Relaxed structures from a DFT study of SiCl3 adsorbed on Co/Si-terminated CoSi(100)

They can include metastable forms and reference structures, such as a clean host or a free molecule. Learned potentials proposed many of the starting structures, and made any amorphous part.

A slab (Cl3Co48Si49), relaxed in rev-vdW-DF2 with the first 48 atoms held:
100
Lattice="12.4992 0 0 -3.1248 9.3744 0 0 0 25" pbc="T T F"
Co 0 2.219 6
Co 6.25 2.219 6
Co 3.125 5.344 6
Co 9.374 5.344 6
Co 0 8.469 6
Co 6.25 8.469 6
Si 0.983 0 6.055
Si 7.232 0 6.055
Si 4.107 3.125 6.055
Si 10.357 3.125 6.055
Si 0.983 6.25 6.055
Si 7.232 6.25 6.055
Si 4.687 0.58 6.874
Si 10.937 0.58 6.874
Co 2.468 1.562 6.929
Co 8.718 1.562 6.929
Si 1.562 3.704 6.874
Si 7.812 3.704 6.874
Co -0.657 4.687 6.929
Co 5.593 4.687 6.929
Si -1.562 6.829 6.874
Si 4.687 6.829 6.874
Co 2.468 7.812 6.929
Co 8.718 7.812 6.929
Co 4.687 2.468 8.21
Co 10.937 2.468 8.21
Co 1.562 5.593 8.21
Co 7.812 5.593 8.21
Co -1.562 8.718 8.21
Co 4.687 8.718 8.21
Si 0.58 1.562 8.264
Si 6.829 1.562 8.264
Si 3.704 4.687 8.264
Si 9.954 4.687 8.264
Si 0.58 7.812 8.264
Si 6.829 7.812 8.264
Co 5.344 0 9.139
Co 11.594 0 9.139
Si 3.125 0.983 9.084
Si 9.374 0.983 9.084
Co 2.219 3.125 9.139
Co 8.469 3.125 9.139
Si 0 4.107 9.084
Si 6.25 4.107 9.084
Co -0.906 6.25 9.139
Co 5.344 6.25 9.139
Si 3.125 7.232 9.084
Si 9.374 7.232 9.084
Co 0.027 2.215 10.418
Co 6.265 2.219 10.43
Co 3.135 5.339 10.432
Co 9.383 5.338 10.411
Co 0.017 8.464 10.425
Co 6.259 8.478 10.431
Si 7.23 0.009 10.507
Si 4.111 3.118 10.501
Si 10.367 3.114 10.469
Si 0.984 6.252 10.498
Si 7.228 6.253 10.478
Si -2.133 9.365 10.49
Si 4.697 0.562 11.312
Si 10.95 0.566 11.302
Co 2.493 1.523 11.317
Co 8.725 1.569 11.35
Si 1.58 3.687 11.304
Si 7.816 3.695 11.326
Co -0.633 4.667 11.302
Co 5.609 4.662 11.317
Si -1.543 6.812 11.304
Si 4.688 6.821 11.308
Co 2.476 7.782 11.325
Co 8.728 7.793 11.291
Co 4.752 2.485 12.624
Co 11.005 2.474 12.569
Co 1.586 5.603 12.622
Co 7.85 5.637 12.588
Co -1.523 8.693 12.611
Co 4.726 8.741 12.62
Si 9.962 4.649 12.695
Si 0.621 1.521 12.843
Si 3.726 4.668 12.848
Si 6.847 7.801 12.836
Si 6.882 1.558 12.904
Si 0.581 7.739 12.92
Co 2.22 3.055 13.408
Co 5.334 6.197 13.419
Si 9.433 7.189 13.444
Co 2.206 9.316 13.411
Co 8.464 9.317 13.417
Si 3.225 0.924 13.471
Si 9.48 0.947 13.479
Co 8.526 3.094 13.528
Si 0.101 4.024 13.468
Si 6.356 4.088 13.475
Co -0.984 6.059 13.539
Si 3.212 7.189 13.479
Si -1.67 5.479 15.567
Cl 9.306 3.787 15.67
Cl 9.689 6.9 16.635
Cl -0.332 4.761 16.998

A slab (Cl3Co48Si49), relaxed in rev-vdW-DF2 with the first 48 atoms held:
100
Lattice="12.4992 0 0 -3.1248 9.3744 0 0 0 25" pbc="T T F"
Co 0 2.219 6
Co 6.25 2.219 6
Co 3.125 5.344 6
Co 9.374 5.344 6
Co 0 8.469 6
Co 6.25 8.469 6
Si 0.983 0 6.055
Si 7.232 0 6.055
Si 4.107 3.125 6.055
Si 10.357 3.125 6.055
Si 0.983 6.25 6.055
Si 7.232 6.25 6.055
Si 4.687 0.58 6.874
Si 10.937 0.58 6.874
Co 2.468 1.562 6.929
Co 8.718 1.562 6.929
Si 1.562 3.704 6.874
Si 7.812 3.704 6.874
Co -0.657 4.687 6.929
Co 5.593 4.687 6.929
Si -1.562 6.829 6.874
Si 4.687 6.829 6.874
Co 2.468 7.812 6.929
Co 8.718 7.812 6.929
Co 4.687 2.468 8.21
Co 10.937 2.468 8.21
Co 1.562 5.593 8.21
Co 7.812 5.593 8.21
Co -1.562 8.718 8.21
Co 4.687 8.718 8.21
Si 0.58 1.562 8.264
Si 6.829 1.562 8.264
Si 3.704 4.687 8.264
Si 9.954 4.687 8.264
Si 0.58 7.812 8.264
Si 6.829 7.812 8.264
Co 5.344 0 9.139
Co 11.594 0 9.139
Si 3.125 0.983 9.084
Si 9.374 0.983 9.084
Co 2.219 3.125 9.139
Co 8.469 3.125 9.139
Si 0 4.107 9.084
Si 6.25 4.107 9.084
Co -0.906 6.25 9.139
Co 5.344 6.25 9.139
Si 3.125 7.232 9.084
Si 9.374 7.232 9.084
Co 0.012 2.211 10.421
Co 6.271 2.226 10.433
Co 3.139 5.338 10.429
Co 9.367 5.332 10.45
Co 0.012 8.462 10.418
Co 6.258 8.466 10.438
Si 0.982 0 10.483
Si 7.236 0.005 10.493
Si 4.106 3.124 10.478
Si 10.362 3.121 10.49
Si 0.987 6.245 10.486
Si 7.234 6.247 10.502
Si 4.691 0.554 11.298
Si 10.946 0.575 11.295
Co 2.479 1.534 11.307
Co 8.726 1.565 11.337
Si 1.568 3.689 11.301
Si 7.847 3.72 11.316
Co -0.629 4.656 11.296
Co 5.62 4.69 11.304
Si -1.549 6.819 11.285
Si 4.698 6.818 11.33
Co 2.487 7.782 11.302
Co 8.727 7.77 11.323
Co 4.694 2.455 12.582
Co 10.989 2.485 12.61
Co 1.608 5.614 12.609
Co -1.504 8.747 12.591
Co 4.713 8.733 12.623
Si 6.862 1.503 12.844
Si 10.021 4.639 12.817
Si 3.712 4.668 12.812
Co 7.874 5.633 12.811
Si 0.61 7.798 12.834
Si 6.824 7.824 12.802
Si 0.61 1.544 12.852
Si 6.254 3.932 13.317
Co 2.209 3.071 13.407
Co -0.901 6.197 13.383
Si 9.534 7.224 13.44
Co 2.204 9.314 13.416
Co 8.454 9.325 13.388
Si 3.205 0.932 13.479
Si 9.466 0.946 13.473
Co 8.426 3.073 13.498
Si 0.095 4.069 13.474
Co 5.343 6.126 13.5
Si 3.198 7.193 13.461
Si 7.67 5.636 15.008
Cl 8.358 3.75 15.85
Cl 5.72 5.902 15.907
Cl 8.713 6.982 16.276

A slab (Cl3Co48Si49), relaxed in rev-vdW-DF2 with the first 48 atoms held:
100
Lattice="12.4992 0 0 -3.1248 9.3744 0 0 0 25" pbc="T T F"
Co 0 2.219 6
Co 6.25 2.219 6
Co 3.125 5.344 6
Co 9.374 5.344 6
Co 0 8.469 6
Co 6.25 8.469 6
Si 0.983 0 6.055
Si 7.232 0 6.055
Si 4.107 3.125 6.055
Si 10.357 3.125 6.055
Si 0.983 6.25 6.055
Si 7.232 6.25 6.055
Si 4.687 0.58 6.874
Si 10.937 0.58 6.874
Co 2.468 1.562 6.929
Co 8.718 1.562 6.929
Si 1.562 3.704 6.874
Si 7.812 3.704 6.874
Co -0.657 4.687 6.929
Co 5.593 4.687 6.929
Si -1.562 6.829 6.874
Si 4.687 6.829 6.874
Co 2.468 7.812 6.929
Co 8.718 7.812 6.929
Co 4.687 2.468 8.21
Co 10.937 2.468 8.21
Co 1.562 5.593 8.21
Co 7.812 5.593 8.21
Co -1.562 8.718 8.21
Co 4.687 8.718 8.21
Si 0.58 1.562 8.264
Si 6.829 1.562 8.264
Si 3.704 4.687 8.264
Si 9.954 4.687 8.264
Si 0.58 7.812 8.264
Si 6.829 7.812 8.264
Co 5.344 0 9.139
Co 11.594 0 9.139
Si 3.125 0.983 9.084
Si 9.374 0.983 9.084
Co 2.219 3.125 9.139
Co 8.469 3.125 9.139
Si 0 4.107 9.084
Si 6.25 4.107 9.084
Co -0.906 6.25 9.139
Co 5.344 6.25 9.139
Si 3.125 7.232 9.084
Si 9.374 7.232 9.084
Co 0.014 2.216 10.428
Co 6.259 2.215 10.418
Co 3.136 5.339 10.43
Co 9.391 5.346 10.419
Co 0.011 8.469 10.428
Co 6.259 8.471 10.43
Si 0.983 -0.001 10.497
Si 7.233 -0.001 10.496
Si 4.109 3.118 10.498
Si 10.357 3.129 10.492
Si 0.981 6.249 10.493
Si 7.234 6.246 10.488
Si 4.698 0.575 11.307
Si 10.943 0.564 11.308
Co 2.492 1.538 11.317
Co 8.728 1.547 11.321
Si 1.567 3.694 11.308
Si 7.828 3.694 11.289
Co -0.643 4.663 11.312
Co 5.606 4.656 11.311
Si -1.556 6.818 11.307
Si 4.696 6.819 11.303
Co 2.484 7.787 11.31
Co 8.732 7.782 11.312
Co 4.754 2.499 12.631
Co 10.984 2.485 12.599
Co 1.604 5.616 12.612
Co 7.851 5.59 12.594
Co -1.521 8.738 12.617
Co 4.739 8.739 12.619
Si 0.606 1.543 12.841
Si 3.722 4.667 12.832
Si 0.605 7.796 12.848
Si 6.869 1.535 12.864
Si 9.977 4.655 12.876
Si 6.866 7.78 12.854
Co 2.208 3.071 13.418
Co -0.92 6.198 13.411
Co 5.343 6.182 13.396
Co 2.216 9.32 13.408
Co 8.46 9.316 13.415
Si 3.228 0.947 13.471
Si 9.476 0.948 13.49
Co 8.49 3.017 13.46
Si 0.088 4.071 13.474
Si 6.365 4.053 13.49
Si 3.224 7.192 13.459
Si 9.461 7.177 13.469
Si 8.27 3.173 15.624
Cl 6.233 3.952 16.076
Cl 9.457 4.551 16.65
Cl 8.261 1.479 16.849

A slab (Cl3Co48Si49), relaxed in rev-vdW-DF2 with the first 48 atoms held:
100
Lattice="12.4992 0 0 -3.1248 9.3744 0 0 0 25" pbc="T T F"
Co 0 2.219 6
Co 6.25 2.219 6
Co 3.125 5.344 6
Co 9.374 5.344 6
Co 0 8.469 6
Co 6.25 8.469 6
Si 0.983 0 6.055
Si 7.232 0 6.055
Si 4.107 3.125 6.055
Si 10.357 3.125 6.055
Si 0.983 6.25 6.055
Si 7.232 6.25 6.055
Si 4.687 0.58 6.874
Si 10.937 0.58 6.874
Co 2.468 1.562 6.929
Co 8.718 1.562 6.929
Si 1.562 3.704 6.874
Si 7.812 3.704 6.874
Co -0.657 4.687 6.929
Co 5.593 4.687 6.929
Si -1.562 6.829 6.874
Si 4.687 6.829 6.874
Co 2.468 7.812 6.929
Co 8.718 7.812 6.929
Co 4.687 2.468 8.21
Co 10.937 2.468 8.21
Co 1.562 5.593 8.21
Co 7.812 5.593 8.21
Co -1.562 8.718 8.21
Co 4.687 8.718 8.21
Si 0.58 1.562 8.264
Si 6.829 1.562 8.264
Si 3.704 4.687 8.264
Si 9.954 4.687 8.264
Si 0.58 7.812 8.264
Si 6.829 7.812 8.264
Co 5.344 0 9.139
Co 11.594 0 9.139
Si 3.125 0.983 9.084
Si 9.374 0.983 9.084
Co 2.219 3.125 9.139
Co 8.469 3.125 9.139
Si 0 4.107 9.084
Si 6.25 4.107 9.084
Co -0.906 6.25 9.139
Co 5.344 6.25 9.139
Si 3.125 7.232 9.084
Si 9.374 7.232 9.084
Co 0.018 2.24 10.435
Co 6.261 2.207 10.429
Co 3.12 5.336 10.449
Co 9.392 5.334 10.431
Co 0.003 8.459 10.418
Co 6.263 8.464 10.418
Si 0.978 0.012 10.477
Si 7.233 0.002 10.483
Si 4.111 3.115 10.496
Si 10.358 3.132 10.495
Si 0.986 6.238 10.498
Si 7.239 6.239 10.489
Si 4.706 0.57 11.319
Si 10.938 0.567 11.299
Co 8.726 1.531 11.315
Co 2.477 1.55 11.296
Si 1.585 3.721 11.32
Si 7.822 3.681 11.305
Co 5.623 4.647 11.304
Si -1.562 6.814 11.32
Si 4.721 6.816 11.273
Co 2.484 7.782 11.325
Co 8.731 7.787 11.293
Co -0.628 4.694 11.356
Co 4.727 2.473 12.624
Co 10.959 2.471 12.599
Co 7.871 5.607 12.614
Co -1.554 8.746 12.597
Co 4.744 8.738 12.592
Si 0.532 7.846 12.677
Si 3.773 4.636 12.846
Co 1.62 5.669 12.78
Si 6.867 7.804 12.841
Si 0.616 1.534 12.856
Si 6.833 1.497 12.879
Si 9.98 4.662 12.851
Co 2.197 3.098 13.43
Co 8.453 3.058 13.409
Si 0.057 3.958 13.43
Co 5.38 6.182 13.371
Si 3.325 7.15 13.397
Si 9.428 7.209 13.44
Co 8.455 9.326 13.409
Si 9.461 0.932 13.479
Si 3.172 0.965 13.451
Si 6.354 4.049 13.47
Co -0.876 6.175 13.54
Co 2.161 9.242 13.479
Si 1.133 6.157 14.939
Cl 1.819 8.165 15.674
Cl -0.839 6.308 15.908
Cl 2.072 4.891 16.321

A slab (Cl3Co48Si49), relaxed in rev-vdW-DF2 with the first 48 atoms held:
100
Lattice="12.4992 0 0 -3.1248 9.3744 0 0 0 25" pbc="T T F"
Co 0 2.219 6
Co 6.25 2.219 6
Co 3.125 5.344 6
Co 9.374 5.344 6
Co 0 8.469 6
Co 6.25 8.469 6
Si 0.983 0 6.055
Si 7.232 0 6.055
Si 4.107 3.125 6.055
Si 10.357 3.125 6.055
Si 0.983 6.25 6.055
Si 7.232 6.25 6.055
Si 4.687 0.58 6.874
Si 10.937 0.58 6.874
Co 2.468 1.562 6.929
Co 8.718 1.562 6.929
Si 1.562 3.704 6.874
Si 7.812 3.704 6.874
Co -0.657 4.687 6.929
Co 5.593 4.687 6.929
Si -1.562 6.829 6.874
Si 4.687 6.829 6.874
Co 2.468 7.812 6.929
Co 8.718 7.812 6.929
Co 4.687 2.468 8.21
Co 10.937 2.468 8.21
Co 1.562 5.593 8.21
Co 7.812 5.593 8.21
Co -1.562 8.718 8.21
Co 4.687 8.718 8.21
Si 0.58 1.562 8.264
Si 6.829 1.562 8.264
Si 3.704 4.687 8.264
Si 9.954 4.687 8.264
Si 0.58 7.812 8.264
Si 6.829 7.812 8.264
Co 5.344 0 9.139
Co 11.594 0 9.139
Si 3.125 0.983 9.084
Si 9.374 0.983 9.084
Co 2.219 3.125 9.139
Co 8.469 3.125 9.139
Si 0 4.107 9.084
Si 6.25 4.107 9.084
Co -0.906 6.25 9.139
Co 5.344 6.25 9.139
Si 3.125 7.232 9.084
Si 9.374 7.232 9.084
Co 0.01 2.221 10.43
Co 6.261 2.219 10.428
Co 3.139 5.341 10.428
Co 9.383 5.34 10.418
Co 0.017 8.471 10.419
Co 6.26 8.464 10.43
Si 7.231 -0.001 10.493
Si 4.108 3.124 10.497
Si 10.358 3.124 10.496
Si 7.234 6.243 10.498
Si 0.982 6.254 10.492
Si -2.14 9.371 10.488
Si 4.693 0.569 11.307
Si 10.946 0.569 11.303
Co 2.482 1.532 11.312
Co 8.734 1.537 11.31
Si 1.569 3.689 11.307
Si 7.823 3.7 11.307
Co -0.646 4.671 11.321
Co 5.617 4.663 11.317
Si -1.546 6.819 11.289
Si 4.692 6.818 11.308
Co 2.482 7.788 11.312
Co 8.731 7.781 11.311
Co 4.729 2.488 12.617
Co 10.989 2.489 12.618
Co 1.61 5.609 12.599
Co 7.879 5.624 12.631
Co -1.524 8.714 12.594
Co 4.728 8.74 12.612
Si 6.855 1.546 12.848
Si 3.731 4.668 12.841
Si 6.847 7.791 12.833
Si 0.616 1.53 12.854
Si 9.993 4.659 12.863
Si 0.603 7.779 12.877
Co 2.21 3.067 13.415
Co 8.466 3.07 13.408
Co 5.333 6.195 13.418
Co 2.205 9.322 13.411
Co 8.469 9.306 13.397
Si 3.212 0.927 13.47
Si 9.474 0.942 13.459
Si 0.102 4.072 13.49
Si 6.353 4.071 13.471
Co -0.885 6.14 13.459
Si 3.212 7.196 13.474
Si 9.491 7.178 13.489
Si -1.107 6.276 15.627
Cl 9.374 7.08 16.091
Cl 0.111 7.617 16.663
Cl -1.139 4.564 16.828
